Relaxed structures from a DFT study of cyclo[CCH2CHCHCHCHCHCH] adsorbed on Si-terminated PtSi(011) (axes b < a < c)

They can include metastable forms and reference structures, such as a clean host or a free molecule. Learned potentials proposed many of the starting structures, and made any amorphous part.

A slab (C8H8Pt48Si48), relaxed in rev-vdW-DF2 with the first 48 atoms held:
112
Lattice="13.2958 0 0 -5.9615 11.8844 0 0 0 27.5" pbc="T T F"
Si 6.135 1.099 6
Si 12.101 1.52 6
Si 1.321 4.07 6
Si 7.286 4.491 6
Si -3.494 7.041 6
Si 2.472 7.462 6
Si 4.988 10.012 6
Si -2.342 10.433 6
Pt 3.877 0.831 6.859
Pt 8.06 2.352 6.859
Pt -0.938 3.802 6.859
Pt 3.245 5.323 6.859
Pt 7.544 6.773 6.859
Pt -1.569 8.294 6.859
Pt 2.729 9.744 6.859
Pt 6.912 11.265 6.859
Pt 10.164 0.376 7.21
Pt 1.167 1.826 7.21
Pt 5.35 3.347 7.21
Pt 9.648 4.797 7.21
Pt 0.535 6.318 7.21
Pt 4.834 7.768 7.21
Pt -4.279 9.289 7.21
Pt 0.019 10.739 7.21
Si 7.906 0.108 8.069
Si 10.422 2.658 8.069
Si 3.091 3.079 8.069
Si 5.607 5.629 8.069
Si -1.723 6.051 8.069
Si 0.793 8.601 8.069
Si 6.758 9.022 8.069
Si -4.021 11.572 8.069
Si 4.608 0.151 9.099
Si 7.124 2.701 9.099
Si -0.206 3.122 9.099
Si 2.31 5.672 9.099
Si 8.275 6.093 9.099
Si -2.505 8.643 9.099
Si 3.461 9.065 9.099
Si 5.977 11.615 9.099
Pt 0.567 0.984 9.958
Pt 4.866 2.433 9.958
Pt 9.049 3.955 9.958
Pt 0.051 5.405 9.958
Pt 4.234 6.926 9.958
Pt 8.533 8.376 9.958
Pt -0.58 9.897 9.958
Pt 3.719 11.347 9.958
Pt 6.355 4.919 10.244
Pt 6.952 0.474 10.266
Pt 11.173 1.967 10.266
Pt 2.139 3.447 10.268
Pt -2.671 6.414 10.257
Pt 1.546 7.908 10.261
Pt 5.794 9.401 10.255
Pt -3.271 10.877 10.281
Si 6.529 7.239 11.037
Si 2.845 1.302 11.125
Si 8.943 1.636 11.125
Si -1.965 4.269 11.114
Si 4.125 4.606 11.123
Si -0.684 7.581 11.126
Si 1.692 10.213 11.122
Si 7.79 10.565 11.121
Si -0.426 1.236 12.285
Si 5.516 1.639 12.299
Si 8.04 4.168 12.277
Si 0.719 4.627 12.294
Si 3.212 7.171 12.298
Si 9.208 7.588 12.282
Si -1.596 10.135 12.295
Si 4.385 10.567 12.276
Pt 10.539 0.98 13.048
Pt 1.549 2.452 13.046
Pt 10.025 5.393 13.018
Pt 5.215 8.366 12.975
Pt 0.394 11.34 13.04
Pt 5.698 3.945 13.068
Pt 7.247 6.351 13.093
Pt 0.906 6.927 13.065
Pt -3.935 9.866 13.106
Pt 3.555 0.406 13.206
Pt 7.829 1.898 13.207
Pt -1.238 3.396 13.196
Pt 3.042 4.895 13.232
Pt -1.794 7.844 13.21
Pt 2.433 9.349 13.205
Pt 6.692 10.844 13.217
Si 5.019 6.157 14.112
Si 7.412 8.67 14.091
Si 1.284 0.195 14.173
Si 3.807 2.705 14.161
Si 9.773 3.149 14.161
Si -1.019 5.681 14.174
Si 0.147 9.095 14.173
Si 2.671 11.638 14.171
C 7.345 7.831 15.757
H 9.44 7.604 15.853
C 5.103 6.464 16.03
H 5.379 8.593 16.125
H 4.05 6.676 16.303
C 8.483 7.314 16.306
C 5.97 7.698 16.383
H 4.718 4.412 16.576
C 5.487 5.188 16.671
C 6.57 4.811 17.404
C 8.6 6.443 17.439
H 6.099 7.697 17.481
H 6.479 3.792 17.796
C 7.782 5.442 17.884
H 9.551 6.53 17.975
H 8.191 4.903 18.745

A slab (C8H8Pt48Si48), relaxed in rev-vdW-DF2 with the first 48 atoms held:
112
Lattice="13.2958 0 0 -5.9615 11.8844 0 0 0 27.5" pbc="T T F"
Si 6.135 1.099 6
Si 12.101 1.52 6
Si 1.321 4.07 6
Si 7.286 4.491 6
Si -3.494 7.041 6
Si 2.472 7.462 6
Si 4.988 10.012 6
Si -2.342 10.433 6
Pt 3.877 0.831 6.859
Pt 8.06 2.352 6.859
Pt -0.938 3.802 6.859
Pt 3.245 5.323 6.859
Pt 7.544 6.773 6.859
Pt -1.569 8.294 6.859
Pt 2.729 9.744 6.859
Pt 6.912 11.265 6.859
Pt 10.164 0.376 7.21
Pt 1.167 1.826 7.21
Pt 5.35 3.347 7.21
Pt 9.648 4.797 7.21
Pt 0.535 6.318 7.21
Pt 4.834 7.768 7.21
Pt -4.279 9.289 7.21
Pt 0.019 10.739 7.21
Si 7.906 0.108 8.069
Si 10.422 2.658 8.069
Si 3.091 3.079 8.069
Si 5.607 5.629 8.069
Si -1.723 6.051 8.069
Si 0.793 8.601 8.069
Si 6.758 9.022 8.069
Si -4.021 11.572 8.069
Si 4.608 0.151 9.099
Si 7.124 2.701 9.099
Si -0.206 3.122 9.099
Si 2.31 5.672 9.099
Si 8.275 6.093 9.099
Si -2.505 8.643 9.099
Si 3.461 9.065 9.099
Si 5.977 11.615 9.099
Pt 0.567 0.984 9.958
Pt 4.866 2.433 9.958
Pt 9.049 3.955 9.958
Pt 0.051 5.405 9.958
Pt 4.234 6.926 9.958
Pt 8.533 8.376 9.958
Pt -0.58 9.897 9.958
Pt 3.719 11.347 9.958
Pt 6.356 4.919 10.244
Pt 6.952 0.474 10.266
Pt 11.173 1.967 10.266
Pt 2.139 3.447 10.268
Pt -2.671 6.414 10.257
Pt 1.546 7.908 10.261
Pt 5.794 9.401 10.254
Pt -3.271 10.877 10.281
Si 6.53 7.239 11.038
Si 2.845 1.302 11.125
Si 8.943 1.636 11.126
Si -1.965 4.269 11.114
Si 4.125 4.606 11.122
Si -0.685 7.581 11.126
Si 1.691 10.213 11.122
Si 7.79 10.565 11.122
Si -0.427 1.235 12.285
Si 5.516 1.639 12.299
Si 8.038 4.168 12.277
Si 0.717 4.627 12.293
Si 3.211 7.171 12.297
Si 9.207 7.587 12.282
Si -1.596 10.134 12.296
Si 4.385 10.567 12.276
Pt 10.538 0.979 13.048
Pt 1.548 2.452 13.045
Pt 10.025 5.393 13.018
Pt 5.214 8.366 12.974
Pt 0.393 11.34 13.04
Pt 5.697 3.944 13.068
Pt 7.245 6.351 13.094
Pt 0.905 6.927 13.065
Pt -3.936 9.865 13.108
Pt 3.554 0.406 13.206
Pt 7.828 1.898 13.207
Pt -1.238 3.396 13.196
Pt 3.04 4.894 13.23
Pt -1.795 7.844 13.21
Pt 2.432 9.349 13.205
Pt 6.692 10.843 13.217
Si 5.015 6.157 14.109
Si 7.411 8.669 14.094
Si 1.283 0.195 14.174
Si 3.806 2.705 14.161
Si 9.772 3.148 14.161
Si -1.02 5.681 14.174
Si 0.146 9.094 14.173
Si 2.67 11.637 14.171
H 9.432 7.565 15.846
C 7.339 7.819 15.755
C 5.085 6.47 16.025
H 5.381 8.596 16.126
H 4.032 6.697 16.286
C 8.472 7.283 16.298
C 5.964 7.696 16.381
H 4.663 4.43 16.585
C 5.447 5.192 16.673
C 6.526 4.798 17.401
C 8.582 6.401 17.423
H 6.093 7.69 17.479
H 6.42 3.782 17.799
C 7.752 5.41 17.871
H 9.538 6.47 17.953
H 8.162 4.861 18.726

A slab (C8H8Pt48Si48), relaxed in rev-vdW-DF2 with the first 48 atoms held:
112
Lattice="13.2958 0 0 -5.9615 11.8844 0 0 0 27.5" pbc="T T F"
Si 6.135 1.099 6
Si 12.101 1.52 6
Si 1.321 4.07 6
Si 7.286 4.491 6
Si -3.494 7.041 6
Si 2.472 7.462 6
Si 4.988 10.012 6
Si -2.342 10.433 6
Pt 3.877 0.831 6.859
Pt 8.06 2.352 6.859
Pt -0.938 3.802 6.859
Pt 3.245 5.323 6.859
Pt 7.544 6.773 6.859
Pt -1.569 8.294 6.859
Pt 2.729 9.744 6.859
Pt 6.912 11.265 6.859
Pt 10.164 0.376 7.21
Pt 1.167 1.826 7.21
Pt 5.35 3.347 7.21
Pt 9.648 4.797 7.21
Pt 0.535 6.318 7.21
Pt 4.834 7.768 7.21
Pt -4.279 9.289 7.21
Pt 0.019 10.739 7.21
Si 7.906 0.108 8.069
Si 10.422 2.658 8.069
Si 3.091 3.079 8.069
Si 5.607 5.629 8.069
Si -1.723 6.051 8.069
Si 0.793 8.601 8.069
Si 6.758 9.022 8.069
Si -4.021 11.572 8.069
Si 4.608 0.151 9.099
Si 7.124 2.701 9.099
Si -0.206 3.122 9.099
Si 2.31 5.672 9.099
Si 8.275 6.093 9.099
Si -2.505 8.643 9.099
Si 3.461 9.065 9.099
Si 5.977 11.615 9.099
Pt 0.567 0.984 9.958
Pt 4.866 2.433 9.958
Pt 9.049 3.955 9.958
Pt 0.051 5.405 9.958
Pt 4.234 6.926 9.958
Pt 8.533 8.376 9.958
Pt -0.58 9.897 9.958
Pt 3.719 11.347 9.958
Pt 2.126 3.462 10.237
Pt 6.956 0.47 10.261
Pt 11.174 1.965 10.261
Pt 6.36 4.933 10.282
Pt -2.677 6.416 10.266
Pt 1.544 7.91 10.265
Pt 5.806 9.386 10.269
Pt -3.269 10.87 10.266
Si 2.857 1.307 11.035
Si 8.942 1.639 11.127
Si -1.978 4.27 11.121
Si 4.127 4.617 11.118
Si 6.51 7.243 11.126
Si -0.686 7.577 11.123
Si 1.699 10.212 11.117
Si 7.793 10.546 11.124
Si -0.447 1.224 12.304
Si 5.535 1.637 12.29
Si 8.019 4.191 12.3
Si 0.715 4.617 12.281
Si 3.24 7.173 12.289
Si 9.178 7.58 12.296
Si -1.585 10.099 12.272
Si 4.384 10.568 12.291
Pt 1.566 2.42 12.951
Pt 10.012 5.397 13.038
Pt 0.909 6.919 13.044
Pt 5.212 8.394 13.047
Pt 0.388 11.33 13.037
Pt 3.58 0.391 13.084
Pt 10.534 0.983 13.063
Pt 5.679 3.912 13.119
Pt -3.926 9.87 13.101
Pt 7.829 1.898 13.211
Pt -1.242 3.4 13.2
Pt 3.025 4.885 13.199
Pt 7.215 6.348 13.207
Pt -1.8 7.836 13.205
Pt 2.426 9.337 13.195
Pt 6.708 10.831 13.233
Si 1.357 0.18 14.112
Si 3.726 2.672 14.121
Si 9.769 3.151 14.168
Si -1.001 5.683 14.163
Si 4.941 6.129 14.171
Si 7.47 8.641 14.166
Si 0.147 9.073 14.168
Si 2.649 11.622 14.171
C 1.451 0.908 15.827
H 12.653 1.081 16.024
C 3.681 2.312 16.031
H 3.441 0.174 16.112
H 4.747 2.108 16.261
C 2.845 1.057 16.401
C 0.329 1.375 16.441
H 4.057 4.355 16.621
C 3.305 3.564 16.722
H 2.763 1.046 17.503
C 2.247 3.897 17.511
C 0.251 2.219 17.6
H 2.337 4.905 17.931
C 1.069 3.228 18.028
H -0.67 2.101 18.182
H 0.691 3.738 18.92

A slab (C8H8Pt48Si48), relaxed in rev-vdW-DF2 with the first 48 atoms held:
112
Lattice="13.2958 0 0 -5.9615 11.8844 0 0 0 27.5" pbc="T T F"
Si 6.135 1.099 6
Si 12.101 1.52 6
Si 1.321 4.07 6
Si 7.286 4.491 6
Si -3.494 7.041 6
Si 2.472 7.462 6
Si 4.988 10.012 6
Si -2.342 10.433 6
Pt 3.877 0.831 6.859
Pt 8.06 2.352 6.859
Pt -0.938 3.802 6.859
Pt 3.245 5.323 6.859
Pt 7.544 6.773 6.859
Pt -1.569 8.294 6.859
Pt 2.729 9.744 6.859
Pt 6.912 11.265 6.859
Pt 10.164 0.376 7.21
Pt 1.167 1.826 7.21
Pt 5.35 3.347 7.21
Pt 9.648 4.797 7.21
Pt 0.535 6.318 7.21
Pt 4.834 7.768 7.21
Pt -4.279 9.289 7.21
Pt 0.019 10.739 7.21
Si 7.906 0.108 8.069
Si 10.422 2.658 8.069
Si 3.091 3.079 8.069
Si 5.607 5.629 8.069
Si -1.723 6.051 8.069
Si 0.793 8.601 8.069
Si 6.758 9.022 8.069
Si -4.021 11.572 8.069
Si 4.608 0.151 9.099
Si 7.124 2.701 9.099
Si -0.206 3.122 9.099
Si 2.31 5.672 9.099
Si 8.275 6.093 9.099
Si -2.505 8.643 9.099
Si 3.461 9.065 9.099
Si 5.977 11.615 9.099
Pt 0.567 0.984 9.958
Pt 4.866 2.433 9.958
Pt 9.049 3.955 9.958
Pt 0.051 5.405 9.958
Pt 4.234 6.926 9.958
Pt 8.533 8.376 9.958
Pt -0.58 9.897 9.958
Pt 3.719 11.347 9.958
Pt 6.943 0.461 10.248
Pt 11.199 1.963 10.255
Pt 2.135 3.442 10.265
Pt 6.354 4.945 10.258
Pt -2.683 6.412 10.277
Pt 1.546 7.91 10.265
Pt 5.802 9.383 10.259
Pt -3.269 10.884 10.268
Si 8.941 1.653 11.025
Si 2.838 1.301 11.124
Si -1.961 4.275 11.113
Si 4.122 4.614 11.117
Si 6.507 7.244 11.127
Si -0.687 7.582 11.127
Si 1.703 10.201 11.123
Si 7.794 10.549 11.123
Si -0.434 1.229 12.279
Si 5.489 1.635 12.273
Si 8.035 4.218 12.286
Si 0.718 4.632 12.288
Si 3.236 7.179 12.299
Si 9.198 7.577 12.296
Si -1.593 10.121 12.296
Si 4.392 10.544 12.297
Pt 10.513 0.982 12.982
Pt 1.534 2.436 13.043
Pt 5.712 3.95 13.031
Pt 0.922 6.941 13.047
Pt -3.915 9.896 13.043
Pt 0.395 11.319 13.031
Pt 7.805 1.905 13.068
Pt 10.009 5.367 13.097
Pt 5.209 8.376 13.065
Pt 3.567 0.421 13.208
Pt -1.231 3.41 13.198
Pt 3.017 4.874 13.199
Pt 7.238 6.375 13.214
Pt -1.807 7.817 13.209
Pt 6.687 10.827 13.207
Pt 2.438 9.379 13.253
Si 9.774 3.074 14.084
Si 0.133 9.081 14.145
Si 2.677 11.712 14.114
Si 1.293 0.183 14.175
Si 3.806 2.717 14.172
Si -0.987 5.681 14.167
Si 4.959 6.096 14.174
Si 7.485 8.67 14.173
C 8.571 0.423 15.89
C 9.475 2.876 15.981
H 10.615 1.045 16.085
H 8.19 4.619 16.084
H 0.89 11.13 16.264
C 9.617 1.395 16.402
H 10.349 3.439 16.38
C 8.251 3.584 16.442
C 7.473 0.08 16.618
C 7.268 3.229 17.305
H 9.597 1.366 17.505
H 6.573 4.047 17.53
C 7.008 0.714 17.824
C 6.963 2.047 18.096
H 6.516 0.056 18.548
H 6.46 2.302 19.035
